Relaxed structures from a DFT study of these cases:
- an O vacancy with added 2 H near the interface of amorphous Al2O3 on amorphous InGaZnO4
- an O vacancy near the interface of amorphous Al2O3 on amorphous InGaZnO4

They can include metastable forms and reference structures, such as a clean host or a free molecule. Learned potentials proposed many of the starting structures, and made any amorphous part.

A periodic cell (Al52Ga20H2In20O157Zn20, charge +2), relaxed in r2SCAN:
271
Lattice="11 0 0 0 11 0 0 0 25.6374" pbc="T T T"
Ga 8.343 3.628 0.142
O 7.548 9.345 0.195
O 0.266 9.921 0.207
H 8.617 6.082 0.392
In 2.591 3.954 0.457
Zn 3.51 0.547 0.696
H 5.615 7.699 0.742
Zn 6.553 10.816 0.759
O 8.967 5.389 0.979
O 3.921 5.486 1.121
In 3.632 7.623 1.054
O 1.476 7.763 1.099
In 9.409 9.096 1.057
O 5.79 3.078 1.182
Ga 5.667 4.962 1.175
In 0.114 6.179 1.233
O 3.037 2.234 1.625
O 9.104 2.817 1.58
Zn 0.024 2.86 1.61
O 3.346 9.806 1.606
O 0.354 0.939 1.692
Zn 1.466 9.708 1.816
O 0.951 4.444 2.171
O 5.579 0.244 2.308
O 9.7 7.478 2.504
Ga 5.845 2.007 2.624
O 8.823 10.472 2.583
O 6.414 5.544 2.789
Ga 10.393 0.281 3.114
Zn 8.453 5.888 3.062
O 4.405 7.695 3.066
Ga 2.889 2.019 3.439
Zn 8.876 2.841 3.503
O 0.438 9.699 3.486
In 4.314 9.883 3.525
O 1.113 6.683 3.604
O 7.234 1.925 3.784
O 4.647 2.664 3.892
Ga 10.798 7.943 3.948
Ga 1.339 4.833 3.979
O 2.91 0.343 4.136
Zn 5.05 4.703 4.076
O 9.33 4.55 4.209
Zn 2.936 7.092 4.233
O 10.088 1.483 4.437
O 1.665 2.976 4.364
In 6.081 7.385 4.366
In 7.603 10.906 4.4
O 3.226 5.165 4.531
O 6.132 9.444 4.455
O 7.975 6.882 4.975
Zn 1.636 10.136 5.02
O 3.033 8.796 5.114
O 6.248 4.153 5.511
Ga 5.703 2.37 5.562
Zn 0.108 2.757 5.633
O 10.713 8.041 5.733
O 8.932 10.13 5.798
O 0.818 4.846 5.853
In 8.318 4.949 5.973
O 6.65 0.911 6.058
O 5.085 6.763 6.116
In 2.75 3.988 6.349
O 4.102 2.274 6.555
Zn 0.323 6.468 6.733
In 8.769 8.215 6.702
O 0.973 10.665 6.759
In 3.933 8.247 6.96
In 9.93 0.427 7.076
Zn 2.749 0.848 7.088
O 9.692 2.559 7.082
O 1.459 2.471 7.159
Zn 5.651 5.359 7.414
O 9.435 6.232 7.371
O 4.189 10.335 7.351
O 1.832 7.565 7.582
O 7.425 4.435 7.798
O 7.009 8.751 7.779
In 6.374 10.794 7.775
Ga 0.903 9.163 7.868
O 3.97 4.473 7.973
O 8.359 0.363 8.489
Ga 4.339 2.692 8.531
O 10.171 8.896 8.451
O 6.007 1.885 8.635
In 8.02 2.556 8.552
In 0.22 3.067 8.767
Zn 8.527 5.531 9.031
O 3.289 1.136 9.081
O 4.21 8.263 9.077
O 10.864 0.996 9.25
O 5.927 6.061 9.297
Ga 3.861 10.155 9.268
O 1.953 9.695 9.352
O 9.442 3.842 9.642
Zn 2.262 7.518 9.58
In 6.319 8.115 9.66
O 5.652 10.389 9.894
Zn 1.576 0.509 9.96
O 1.643 3.909 9.995
Ga 9.99 7.948 10.078
O 8.318 7.094 10.204
O 4.488 3.389 10.37
Ga 4.696 5.251 10.375
O 0.47 6.927 10.365
In 9.321 0.22 10.473
Zn 5.97 1.375 10.557
O 7.896 1.77 10.675
O 3.187 6.349 10.787
Ga 2.823 3.002 11.172
O 9.747 9.365 11.28
O 2.077 1.387 11.566
In 1.185 5.338 11.612
In 9.135 3.067 11.709
O 3.424 9.334 11.767
O 5.413 5.894 12.04
Zn 7.5 6.381 11.976
Ga 4.23 7.482 11.969
O 5.931 8.426 11.973
O 5.16 1.215 12.263
O 10.971 3.649 12.29
Zn 5.059 10.302 12.305
O 10.06 1.009 12.414
O 8.111 4.671 12.466
O 2.787 4.175 12.564
Ga 0.855 1.252 12.902
Ga 9.809 8.944 13.094
Ga 2.296 9.12 13.247
O 8.319 7.78 13.251
Zn 4.329 4.842 13.429
O 0.549 8.285 13.387
O 3.235 7.367 13.484
O 0.542 5.623 13.632
Ga 5.953 2.014 13.672
O 7.821 2.203 13.738
Ga 6.7 8.453 13.796
O 1.502 10.759 13.785
O 5.871 3.816 14.017
O 6.274 10.211 14.048
Al 0.037 3.999 14.091
Al 7.72 4.098 14.085
O 0.721 2.343 14.344
Al 0.64 7.006 14.629
O 9.521 10.007 14.567
In 9.325 1.121 14.781
O 9.397 3.826 14.867
O 7.44 5.609 15.064
O 3.093 9.267 15.06
O 5.717 7.629 15.228
O 4.109 5.709 15.312
Al 3.623 7.535 15.295
O 5.335 1.462 15.366
Al 1.902 10.476 15.522
O 10.209 7.286 15.605
O 3.044 3.388 15.746
O 1.965 6.789 15.726
Al 6.196 10.944 15.655
Al 5.798 5.732 15.832
Al 1.372 2.506 16.049
O 0.669 4.253 15.979
Al 2.443 5.05 16.031
Al 8.652 6.524 16.027
Al 9.823 9.027 16.064
O 7.836 0.342 16.215
O 2.221 0.991 16.268
O 8.169 8.278 16.328
O 0.48 9.705 16.324
Al 4.588 2.787 16.358
O 10.495 1.89 16.534
Al 9.777 3.595 16.681
O 5.715 4.137 16.77
O 5.539 9.778 16.793
Al 6.504 8.238 16.926
O 8.93 5.19 17.201
O 8.047 2.861 17.253
O 3.951 7.691 17.266
O 6.63 6.41 17.387
Al 7.251 4.386 17.619
O 2.743 10.207 17.739
Al 7.889 1.195 17.76
O 2.505 5.211 17.807
Al 4.186 9.336 17.823
O 4.275 1.969 17.881
O 1.536 2.591 18.026
Al 1.005 9.613 18.029
Al 2.633 1.071 18.102
Al 2.724 6.879 18.289
O 10.33 3.55 18.49
O 1.374 7.971 18.521
O 10.175 9.116 18.473
O 6.469 0.588 18.641
Al 10.869 1.807 18.602
Al 1.181 4.305 18.651
O 6.735 8.525 18.711
O 0.839 0.214 18.819
O 9.296 0.851 18.763
O 0.156 5.756 18.951
Al 7.22 6.82 19.143
Al 9.467 5.071 19.207
Al 10.707 7.469 19.235
O 7.459 4.782 19.342
O 8.959 6.863 19.312
Al 5.088 1.565 19.423
O 4.561 9.39 19.626
Al 9.488 10.313 19.601
Al 6.385 10.016 19.755
O 3.352 0.937 19.863
O 3.489 6.735 19.893
O 1.966 4.222 20.326
O 0.451 1.937 20.43
O 5.924 2.888 20.43
O 5.98 6.442 20.384
O 8 10.174 20.465
Al 0.948 0.212 20.696
Al 4.848 7.806 20.686
Al 6.177 4.694 20.794
O 2.074 9.777 20.848
O 5.604 0.404 20.886
O 9.742 4.719 20.939
Al 3.738 10.521 20.898
Al 2.973 5.502 21.049
O 0.103 7.537 20.963
O 10.428 10.363 21.056
Al 1.309 3.016 21.458
O 6.189 8.823 21.475
Al 6.609 1.745 21.687
Al 0.049 5.821 21.747
Al 1.655 8.176 21.739
O 4.412 4.672 21.769
O 3.631 8.171 21.985
O 1.813 6.302 22.1
Al 7.623 9.613 22.084
O 8.24 2.377 22.21
Al 8.889 4.193 22.407
O 7.166 4.866 22.363
O 0.972 0.463 22.522
O 2.686 2.446 22.498
O 0.466 4.014 22.606
O 3.837 10.923 22.71
Al 10.606 10.225 22.839
Al 4.148 3.323 22.895
O 7.159 0.163 23.002
O 9.84 6.016 23.037
O 9.046 9.058 22.98
O 5.534 2.186 23.082
Al 2.442 0.837 23.288
O 0.751 8.84 23.26
Al 5.386 0.045 23.594
Al 4.189 8.14 23.612
Al 8.466 1.389 23.71
Al 6.658 5.761 23.798
Al 9.376 7.49 23.773
O 5.312 6.838 24.01
O 9.941 0.478 24.133
O 5.437 9.337 24.15
O 9.331 3.732 24.17
Al 0.11 3.975 24.298
O 7.751 7.061 24.393
O 4.136 3.476 24.662
O 2.881 8.184 24.744
O 2.133 0.542 24.956
O 7.486 2.037 25.045
Al 5.707 2.543 25.035
Al 6.475 8.169 25.003
Al 1.076 8.435 25.001
O 5.188 0.783 25.226
O 6.694 4.65 25.205
O 1.042 5.157 25.219
O 0.551 2.58 25.293
O 10.322 7.65 25.271
Al 0.399 0.752 25.45

A periodic cell (Al52Ga20H2In20O157Zn20, charge +4), relaxed in r2SCAN:
271
Lattice="11 0 0 0 11 0 0 0 25.6374" pbc="T T T"
Ga 8.489 3.642 0.2
O 0.142 9.896 0.179
In 2.532 3.771 0.367
O 7.27 8.742 0.661
Zn 3.605 0.478 0.759
In 0.012 6.038 1.029
O 1.308 7.695 1.011
In 9.373 8.838 0.997
O 9.098 5.202 1.083
Ga 5.835 4.955 1.248
In 3.362 7.73 1.173
O 5.789 3.107 1.251
O 3.941 5.463 1.266
O 9.178 2.542 1.537
O 0.406 0.89 1.685
O 3.058 2.197 1.653
Zn 0.053 2.851 1.666
O 3.19 9.777 1.711
Zn 1.326 9.889 1.779
Zn 6.815 10.063 1.976
O 1.053 4.439 2.078
O 5.31 0.204 2.183
H 3.702 5.392 2.214
O 8.757 10.338 2.424
O 9.741 7.38 2.513
Ga 5.755 1.906 2.596
O 6.449 5.557 2.872
Zn 8.59 5.728 2.936
Ga 10.284 0.236 2.989
O 4.446 7.683 2.973
Zn 8.792 2.793 3.415
Ga 2.834 1.989 3.468
O 0.352 9.688 3.467
O 1.268 6.698 3.6
In 4.251 9.891 3.602
O 7.193 1.783 3.686
O 4.619 2.582 3.918
Ga 1.343 4.828 3.917
Ga 10.868 7.869 3.907
O 6.372 9.456 3.946
O 2.838 0.33 4.212
O 9.338 4.426 4.225
Zn 5.142 4.621 4.191
O 1.5 2.927 4.271
In 6.197 7.382 4.282
O 9.879 1.327 4.376
O 3.277 5.061 4.362
Zn 3.068 7.024 4.355
In 7.794 10.994 4.61
Zn 1.56 10.042 5.011
O 8.006 6.847 5.066
O 3.105 8.788 5.115
Ga 5.617 2.271 5.593
Zn 0.01 2.643 5.583
O 6.302 4.004 5.559
O 10.765 8.017 5.696
O 0.878 4.873 5.791
O 6.507 0.768 6.046
In 8.371 4.906 5.989
O 5.061 6.739 5.976
O 8.983 10.085 5.961
In 2.696 3.937 6.33
O 4.02 2.221 6.55
Zn 0.389 6.464 6.717
In 8.808 8.139 6.738
O 1.013 10.615 6.779
In 4.002 8.213 7.007
Zn 2.719 0.784 7.096
O 1.384 2.436 7.111
O 9.649 2.47 7.059
In 9.99 0.34 7.285
Zn 5.663 5.334 7.407
O 9.529 6.183 7.383
O 4.197 10.292 7.391
O 1.902 7.539 7.574
O 7.457 4.47 7.812
O 6.985 8.706 7.772
O 3.965 4.453 7.89
Ga 0.953 9.113 7.882
In 6.364 10.769 7.866
O 10.203 8.89 8.44
Ga 4.303 2.683 8.518
O 8.321 0.348 8.568
O 5.99 1.898 8.594
In 8.007 2.567 8.562
In 0.23 3.05 8.768
Zn 8.598 5.526 9.043
O 3.259 1.128 9.071
O 4.232 8.244 9.118
O 10.845 0.973 9.283
O 5.892 6.043 9.274
Ga 3.854 10.132 9.323
O 1.956 9.665 9.38
O 9.466 3.822 9.633
Zn 2.275 7.489 9.596
In 6.339 8.078 9.683
O 5.635 10.418 9.939
Zn 1.567 0.476 9.987
O 1.665 3.893 9.976
Ga 10.005 7.959 10.087
O 8.333 7.089 10.199
O 4.485 3.382 10.346
O 0.472 6.915 10.342
Ga 4.709 5.244 10.41
In 9.264 0.249 10.547
Zn 5.93 1.45 10.563
O 7.857 1.831 10.685
O 3.189 6.335 10.809
Ga 2.827 2.986 11.177
O 9.738 9.376 11.276
O 2.066 1.38 11.569
In 1.195 5.327 11.598
In 9.132 3.094 11.723
O 3.437 9.352 11.756
Zn 7.513 6.404 12.006
Ga 4.237 7.495 11.973
O 5.943 8.431 11.972
O 5.422 5.904 12.051
O 5.135 1.244 12.273
O 10.992 3.628 12.281
Zn 5.079 10.325 12.291
O 10.036 1.032 12.42
O 8.117 4.695 12.481
O 2.797 4.167 12.56
Ga 0.838 1.269 12.901
Ga 9.81 8.961 13.09
Ga 2.303 9.143 13.239
O 8.316 7.802 13.265
O 0.551 8.303 13.36
Zn 4.313 4.858 13.454
O 3.241 7.394 13.486
O 0.526 5.632 13.595
Ga 5.936 2.035 13.682
O 7.805 2.221 13.746
Ga 6.693 8.474 13.809
O 1.481 10.767 13.778
O 5.861 3.839 14.027
Al 0.04 4.007 14.082
Al 7.709 4.11 14.096
O 6.268 10.231 14.056
O 0.694 2.336 14.357
Al 0.638 7.015 14.589
O 9.517 10.045 14.55
In 9.315 1.162 14.802
O 9.395 3.835 14.861
O 7.435 5.615 15.091
O 3.075 9.286 15.072
O 5.72 7.65 15.246
O 4.093 5.732 15.331
Al 3.6 7.553 15.304
O 5.325 1.482 15.379
Al 1.868 10.486 15.512
O 10.204 7.307 15.559
O 1.943 6.806 15.707
Al 6.191 10.968 15.664
O 3.032 3.414 15.772
Al 5.784 5.76 15.843
O 0.658 4.275 15.942
Al 2.41 5.076 16.049
Al 8.662 6.547 16.014
Al 9.819 9.043 16.014
Al 1.373 2.522 16.054
O 7.827 0.381 16.236
O 2.205 0.989 16.274
O 8.183 8.299 16.336
O 0.459 9.709 16.343
Al 4.58 2.806 16.371
O 10.502 1.927 16.565
Al 9.808 3.649 16.667
O 5.702 4.16 16.785
O 5.549 9.8 16.818
Al 6.524 8.263 16.941
O 8.966 5.238 17.21
O 8.07 2.915 17.268
O 3.923 7.707 17.279
O 6.625 6.436 17.403
Al 7.25 4.433 17.604
Al 7.885 1.248 17.775
O 2.403 5.268 17.832
Al 4.184 9.347 17.825
O 2.73 10.203 17.791
O 4.259 1.966 17.887
O 1.553 2.612 18.023
Al 0.978 9.612 18.05
Al 2.612 1.075 18.095
Al 2.726 6.909 18.336
O 10.4 3.644 18.47
Al 10.878 1.848 18.572
O 1.321 7.943 18.558
O 10.178 9.155 18.558
O 6.471 0.642 18.689
O 6.768 8.55 18.733
O 0.833 0.238 18.81
O 9.297 0.925 18.779
Al 1.231 4.285 18.772
Al 9.448 5.052 19.237
Al 7.228 6.837 19.154
O 7.427 4.819 19.334
O 8.986 6.844 19.288
Al 10.676 7.523 19.33
Al 5.064 1.612 19.432
O 0.243 5.725 19.462
O 4.579 9.403 19.639
Al 9.501 10.396 19.623
Al 6.395 10.043 19.759
O 3.309 0.98 19.896
O 3.541 6.772 19.92
O 2.192 4.128 20.335
O 0.503 1.99 20.398
O 5.893 2.929 20.445
O 6.034 6.493 20.46
O 8.002 10.254 20.476
Al 0.988 0.264 20.671
Al 6.195 4.729 20.813
Al 4.878 7.838 20.766
Al 3.748 10.545 20.844
O 5.545 0.427 20.924
O 9.598 4.621 20.931
O 2.095 9.783 20.857
Al 3.009 5.526 21.061
O 10.957 7.682 21.068
O 10.447 10.477 21.07
Al 1.431 2.978 21.455
Al 0.001 5.782 21.534
O 6.205 8.892 21.518
Al 6.624 1.771 21.656
Al 1.59 8.179 21.712
O 4.452 4.765 21.859
O 1.75 6.338 21.97
O 3.656 8.156 22.089
Al 7.658 9.687 22.09
O 8.23 2.397 22.181
Al 8.861 4.182 22.427
O 7.113 4.823 22.442
O 1.037 0.54 22.506
O 0.529 4.015 22.501
O 2.774 2.45 22.595
Al 10.636 10.311 22.829
O 3.814 10.783 22.832
Al 4.227 3.368 22.923
O 9.823 5.943 22.949
O 7.216 0.206 23.039
O 9.101 9.145 22.974
O 5.529 2.145 23.052
O 0.839 8.941 23.257
Al 2.456 0.875 23.372
Al 3.839 9.062 23.538
Al 9.367 7.476 23.572
Al 5.49 0.247 23.655
Al 8.507 1.517 23.727
Al 6.709 5.73 23.876
O 7.631 7.229 23.989
O 9.978 0.564 24.121
O 9.409 3.632 24.137
Al 0.178 3.953 24.185
O 5.445 9.463 24.198
H 4.397 6.735 24.354
O 5.332 6.772 24.602
O 4.259 3.657 24.681
Al 6.482 8.247 24.843
O 2.895 8.328 24.809
O 2.116 0.451 25.008
O 7.479 2.186 25.006
Al 0.987 8.455 24.979
Al 5.725 2.566 25.128
O 1.15 5.128 25.087
O 10.262 7.607 25.11
O 5.022 0.944 25.181
O 0.655 2.59 25.273
O 6.827 4.754 25.328
Al 0.368 0.749 25.433

A periodic cell (Al52Ga20H2In20O157Zn20, charge +4), relaxed in r2SCAN:
271
Lattice="11 0 0 0 11 0 0 0 25.6374" pbc="T T T"
Ga 8.473 3.829 0.203
O 0.185 9.904 0.197
In 2.499 3.709 0.378
Zn 3.674 0.364 0.72
O 7.253 8.759 0.704
In 10.974 6.037 1.083
O 1.218 7.715 1.123
In 9.419 8.874 1.06
O 5.789 3.003 1.196
Ga 5.758 4.843 1.221
O 9.014 5.322 1.166
In 3.293 7.576 1.176
H 6.764 9.436 1.211
Zn 8.047 1.088 1.306
O 3.883 5.349 1.317
O 9.134 2.696 1.573
O 3.186 9.658 1.627
O 0.389 0.911 1.726
O 3.117 2.145 1.667
Zn 0.053 2.829 1.7
Zn 1.343 9.814 1.802
O 5.349 0.048 2.086
O 1.01 4.421 2.112
H 3.693 5.292 2.278
O 8.858 10.539 2.267
Ga 5.572 1.769 2.514
O 9.695 7.453 2.591
O 6.411 5.462 2.826
O 4.424 7.572 2.939
Ga 10.405 0.237 3.142
Zn 8.559 5.777 3.066
O 7.306 1.551 3.201
Ga 2.824 1.933 3.466
O 0.386 9.672 3.51
In 4.297 9.802 3.468
Zn 8.717 2.787 3.596
O 1.257 6.671 3.625
O 4.644 2.498 3.931
Ga 1.366 4.811 3.921
Ga 10.881 7.86 3.946
O 2.864 0.254 4.122
Zn 5.182 4.52 4.161
O 1.561 2.927 4.299
O 9.412 4.388 4.266
Zn 3.071 6.98 4.342
In 6.13 7.255 4.298
O 6.182 9.297 4.26
In 7.594 10.774 4.344
O 3.318 5.023 4.358
O 9.964 1.385 4.464
O 7.993 6.726 4.985
Zn 1.656 10.025 5.032
O 3.116 8.737 5.076
O 6.467 3.841 5.39
Ga 5.583 2.238 5.638
Zn 0.022 2.856 5.589
O 10.741 7.993 5.726
O 8.934 10.048 5.72
O 0.893 4.885 5.8
O 6.595 0.785 5.892
In 8.384 4.832 6.033
O 5.038 6.674 6.038
In 2.723 3.959 6.336
O 4 2.22 6.558
In 8.791 8.143 6.691
O 0.952 10.642 6.722
Zn 0.369 6.461 6.768
In 9.91 0.47 6.933
O 9.594 2.632 6.99
In 3.977 8.233 6.964
Zn 2.649 0.825 7.114
O 1.374 2.486 7.118
O 4.187 10.325 7.321
O 9.489 6.164 7.383
Zn 5.636 5.439 7.509
O 1.862 7.582 7.57
O 6.993 8.693 7.732
In 6.383 10.756 7.72
O 7.362 4.481 7.822
O 3.985 4.448 7.897
Ga 0.89 9.163 7.875
O 8.36 0.379 8.363
O 10.157 8.855 8.422
O 5.986 1.863 8.528
In 7.988 2.573 8.535
Ga 4.321 2.69 8.54
In 0.21 3.071 8.774
O 10.87 0.988 9.145
O 3.27 1.133 9.063
Zn 8.537 5.524 9.052
O 4.215 8.267 9.07
Ga 3.859 10.16 9.245
O 1.947 9.705 9.34
O 5.894 6.09 9.353
O 9.432 3.821 9.629
Zn 2.276 7.512 9.578
In 6.328 8.142 9.684
O 5.675 10.387 9.822
Zn 1.55 0.51 9.966
O 1.661 3.896 9.982
Ga 9.995 7.922 10.061
O 8.312 7.09 10.2
O 0.476 6.899 10.326
In 9.329 0.205 10.363
O 4.495 3.398 10.351
Zn 5.982 1.314 10.515
Ga 4.71 5.257 10.465
O 7.883 1.75 10.597
O 3.192 6.36 10.809
Ga 2.838 2.993 11.175
O 9.735 9.364 11.216
O 2.087 1.381 11.559
In 1.181 5.318 11.597
In 9.12 3.015 11.716
O 3.413 9.364 11.765
Zn 7.527 6.39 12.002
Ga 4.224 7.511 11.986
O 5.913 8.47 11.972
O 5.419 5.923 12.099
O 5.174 1.231 12.236
O 10.068 0.998 12.255
O 10.989 3.589 12.287
Zn 5.006 10.333 12.382
O 8.139 4.67 12.45
O 2.798 4.173 12.561
Ga 0.814 1.273 12.857
Ga 9.798 8.996 13.035
O 8.308 7.828 13.234
Ga 2.271 9.144 13.237
O 0.528 8.304 13.339
Zn 4.315 4.851 13.473
O 3.216 7.399 13.489
O 0.486 5.619 13.583
Ga 5.969 2.021 13.654
O 7.846 2.206 13.692
Ga 6.687 8.489 13.791
O 1.468 10.781 13.763
O 5.882 3.822 14.001
Al 0.014 3.989 14.08
Al 7.718 4.118 14.075
O 6.246 10.24 14.078
O 0.582 2.263 14.378
O 9.527 10.081 14.501
Al 0.621 7.01 14.566
In 9.353 1.194 14.82
O 9.377 3.823 14.875
O 7.437 5.636 15.058
O 3.041 9.287 15.073
O 5.712 7.668 15.236
O 4.092 5.737 15.332
Al 3.576 7.559 15.305
O 5.342 1.503 15.363
O 10.193 7.322 15.537
Al 1.844 10.5 15.499
O 1.925 6.79 15.689
Al 6.195 10.99 15.682
O 3.021 3.407 15.756
Al 5.79 5.785 15.83
O 0.651 4.254 15.921
Al 2.398 5.069 16.047
Al 8.651 6.567 16.007
Al 9.814 9.064 15.957
Al 1.354 2.508 16.075
O 7.849 0.396 16.224
O 2.2 0.983 16.291
O 8.179 8.335 16.302
O 0.434 9.742 16.349
Al 4.584 2.822 16.359
O 10.493 1.93 16.619
Al 9.81 3.662 16.687
O 5.714 4.181 16.765
O 5.529 9.822 16.829
Al 6.519 8.289 16.912
O 8.971 5.257 17.197
O 8.082 2.938 17.269
O 3.916 7.712 17.281
O 6.649 6.465 17.376
Al 7.257 4.454 17.598
Al 7.932 1.272 17.757
O 2.385 5.266 17.83
O 2.739 10.203 17.832
O 4.265 1.998 17.881
Al 4.186 9.34 17.867
O 1.556 2.618 18.043
Al 2.626 1.079 18.122
Al 0.968 9.63 18.062
Al 2.712 6.911 18.334
O 10.4 3.658 18.489
O 1.306 7.943 18.512
O 6.483 0.69 18.613
Al 10.883 1.85 18.617
O 10.188 9.179 18.602
O 6.771 8.593 18.698
O 0.844 0.25 18.842
O 9.283 0.923 18.834
Al 1.23 4.288 18.801
Al 7.238 6.877 19.13
O 7.436 4.85 19.321
Al 9.442 5.068 19.255
O 8.993 6.866 19.287
Al 10.689 7.543 19.334
Al 5.082 1.657 19.43
O 0.239 5.737 19.482
Al 6.418 10.161 19.634
O 4.645 9.425 19.712
Al 9.473 10.38 19.674
O 3.374 0.982 19.893
O 3.52 6.795 19.916
O 0.517 1.987 20.432
O 5.883 2.993 20.438
O 2.174 4.142 20.367
O 6.029 6.533 20.409
O 7.956 10.114 20.492
Al 0.973 0.253 20.718
Al 6.194 4.781 20.807
Al 4.879 7.849 20.817
O 5.675 0.491 20.888
O 9.589 4.618 20.941
O 2.103 9.788 20.878
Al 3.759 10.572 20.911
Al 2.991 5.559 21.071
O 10.994 7.715 21.059
O 10.406 10.511 21.12
Al 1.426 2.985 21.499
Al 10.994 5.818 21.525
Al 6.564 1.879 21.71
Al 1.616 8.194 21.772
O 6.136 8.747 21.85
O 4.443 4.835 21.872
O 1.722 6.319 22.004
O 3.609 8.068 22.117
Al 7.603 9.621 22.128
O 8.217 2.357 22.285
O 7.142 4.887 22.406
O 0.466 3.967 22.544
Al 8.869 4.205 22.456
O 1.049 0.514 22.557
O 2.778 2.474 22.614
O 3.9 10.902 22.709
O 9.85 5.98 22.935
Al 10.634 10.285 22.867
Al 4.188 3.459 22.964
O 9.069 9.127 23.007
O 5.649 2.459 23.125
O 7.127 0.097 23.155
O 0.774 8.899 23.295
Al 2.532 0.833 23.357
Al 9.383 7.476 23.615
Al 8.43 1.345 23.746
Al 5.38 10.913 23.704
Al 6.633 5.745 23.846
Al 4.113 8.059 23.758
O 9.954 0.518 24.171
O 9.358 3.758 24.208
Al 0.145 3.957 24.226
O 7.709 7.139 24.152
O 5.281 6.807 24.43
O 5.281 9.29 24.419
O 4.178 3.652 24.734
O 2.765 8.022 24.834
Al 6.485 8.134 24.877
O 2.157 0.497 25.019
Al 5.706 2.536 25.023
Al 0.969 8.411 25.007
O 5.014 0.916 25.071
O 7.557 1.967 25.199
O 1.098 5.116 25.152
O 10.238 7.616 25.174
O 0.592 2.581 25.316
O 6.752 4.648 25.261
Al 0.423 0.734 25.443
